Relaxed structures from a DFT study of these cases:
- Br in place of one Ir atom 2.3 Å below the Al/Ir-terminated IrAl(110) surface
- Br in place of one Ir atom 4.4 Å below the Al/Ir-terminated IrAl(110) surface

They can include metastable forms, forms that only their symmetry keeps from distorting, and reference structures, such as a clean host or a free molecule. Many lattices were held, and may come from another functional. Learned potentials proposed many of the starting structures, and made any amorphous part.

A slab (24 Al, 1 Br and 23 Ir atoms), relaxed in rev-vdW-DF2 with the first 16 atoms held:
48
Lattice="7.3646 0 0 -2.4549 6.9434 0 0 0 24.1" pbc="T T F"
Al 3.682 0 5.5
Ir 6.137 0.868 5.5
Al 1.227 1.736 5.5
Ir 3.682 2.604 5.5
Al -1.227 3.472 5.5
Ir 1.227 4.34 5.5
Al 3.682 5.207 5.5
Ir -1.227 6.075 5.5
Al 0 0 7.626
Ir 2.455 0.868 7.626
Al 4.91 1.736 7.626
Ir 0 2.604 7.626
Al 2.455 3.472 7.626
Ir 4.91 4.34 7.626
Al 0 5.207 7.626
Ir 2.455 6.075 7.626
Al 1.223 1.741 9.742
Al -1.228 3.474 9.747
Al 3.686 5.208 9.742
Ir -1.231 6.071 9.747
Al 1.233 6.942 9.738
Ir 6.14 0.871 9.753
Ir 3.688 2.611 9.751
Ir 1.227 4.341 9.75
Ir 2.453 0.865 11.842
Al 4.913 1.738 11.892
Ir -0.006 2.609 11.876
Al 2.459 3.472 11.881
Ir 4.911 4.345 11.878
Al -0.012 5.214 11.888
Ir 2.463 6.073 11.86
Al -2.452 6.941 11.893
Ir 1.224 4.355 13.928
Ir 6.133 0.85 13.96
Al 1.236 1.74 14.001
Ir 3.7 2.631 13.963
Ir -1.254 6.062 14.001
Al 1.242 6.934 14.003
Al 6.076 3.516 14.139
Al 3.727 5.174 14.126
Ir 2.509 0.865 15.997
Ir -0.018 2.587 15.998
Ir 2.428 5.952 16.056
Al 0.079 0.082 16.219
Al 4.946 1.712 16.199
Al 2.385 3.41 16.155
Al 0.005 5.162 16.193
Br 4.069 5.723 18.09

A slab (24 Al, 1 Br and 23 Ir atoms), relaxed in rev-vdW-DF2 with the first 16 atoms held:
48
Lattice="7.3646 0 0 -2.4549 6.9434 0 0 0 24.1" pbc="T T F"
Al 3.682 0 5.5
Ir 6.137 0.868 5.5
Al 1.227 1.736 5.5
Ir 3.682 2.604 5.5
Al -1.227 3.472 5.5
Ir 1.227 4.34 5.5
Al 3.682 5.207 5.5
Ir -1.227 6.075 5.5
Al 0 0 7.626
Ir 2.455 0.868 7.626
Al 4.91 1.736 7.626
Ir 0 2.604 7.626
Al 2.455 3.472 7.626
Ir 4.91 4.34 7.626
Al 0 5.207 7.626
Ir 2.455 6.075 7.626
Al 1.224 1.727 9.746
Al -1.226 3.476 9.749
Al 3.688 5.213 9.746
Ir -1.227 6.074 9.711
Al 1.223 6.94 9.749
Ir 6.128 0.874 9.766
Ir 3.684 2.601 9.758
Ir 1.233 4.335 9.755
Ir 2.447 0.853 11.861
Ir 0.004 2.605 11.874
Al 2.476 3.455 11.901
Ir 4.92 4.35 11.861
Al 0.014 5.196 11.888
Ir 2.454 6.069 11.874
Al -2.453 6.94 11.883
Al 4.859 1.771 11.959
Ir 6.12 0.877 13.946
Al 1.127 1.655 14.041
Ir 1.238 4.33 13.997
Al 3.722 5.325 14.04
Ir -1.194 6.05 13.958
Al -1.206 3.474 14.051
Al 1.23 6.919 14.051
Br 3.477 2.746 14.575
Ir 2.421 0.848 16.11
Ir -0.003 2.599 16.083
Ir 4.915 4.376 16.11
Ir 2.455 6.075 16.083
Al -0.061 5.248 16.348
Al -2.427 6.922 16.316
Al 5.037 1.643 16.654
Al 2.284 3.589 16.808

A slab (24 Al, 1 Br and 23 Ir atoms), relaxed in rev-vdW-DF2 with the first 16 atoms held:
48
Lattice="7.3646 0 0 -2.4549 6.9434 0 0 0 24.1" pbc="T T F"
Al 3.682 0 5.5
Ir 6.137 0.868 5.5
Al 1.227 1.736 5.5
Ir 3.682 2.604 5.5
Al -1.227 3.472 5.5
Ir 1.227 4.34 5.5
Al 3.682 5.207 5.5
Ir -1.227 6.075 5.5
Al 0 0 7.626
Ir 2.455 0.868 7.626
Al 4.91 1.736 7.626
Ir 0 2.604 7.626
Al 2.455 3.472 7.626
Ir 4.91 4.34 7.626
Al 0 5.207 7.626
Ir 2.455 6.075 7.626
Al 1.218 1.742 9.717
Al 1.236 6.937 9.718
Ir 6.137 0.868 9.781
Ir 3.694 2.62 9.754
Al -1.228 3.472 9.751
Ir 1.227 4.34 9.781
Al 3.683 5.207 9.751
Ir -1.239 6.06 9.756
Al 4.991 1.788 11.921
Ir 0.023 2.588 11.908
Al 2.476 3.568 11.92
Ir 4.909 4.34 11.902
Al -0.021 5.117 11.921
Ir 2.432 6.094 11.908
Al 4.83 6.892 11.921
Br 2.455 0.875 12.124
Ir 6.136 0.87 14.004
Ir 3.688 2.618 14.019
Ir 1.226 4.341 14.004
Ir -1.239 6.062 14.019
Al 6.123 3.481 14.145
Al 3.693 5.2 14.144
Al 1.145 1.793 14.259
Al 1.306 6.888 14.257
Ir 2.453 0.867 16.137
Ir -0.042 2.632 16.185
Ir 4.906 4.341 16.16
Ir 2.49 6.05 16.184
Al 4.888 1.739 16.405
Al 2.46 3.455 16.405
Al -0.012 5.225 16.404
Al -2.438 6.942 16.406
